Relaxed crystal structures

LiNi7 (Fm-3m), relaxed in r2SCAN:
{"group": "Fm-3m", "cell": {"a": 6.942}, "sites": [["Li", "4a", 0, 0, 0], ["Ni", "4b", 0.5, 0.5, 0.5], ["Ni", "24d", 0, 0.25, 0.25]]}

LiNi7 (Fm-3m), relaxed in PBE:
{"group": "Fm-3m", "cell": {"a": 7.025}, "sites": [["Li", "4a", 0, 0, 0], ["Ni", "4b", 0.5, 0.5, 0.5], ["Ni", "24d", 0, 0.25, 0.25]]}

LiNi8 (I4/mmm), relaxed in r2SCAN:
{"group": "I4/mmm", "cell": {"a": 7.374, "c": 3.486}, "sites": [["Li", "2a", 0, 0, 0], ["Ni", "8h", 0.3307, 0.3307, 0], ["Ni", "8i", 0.3334, 0, 0]]}
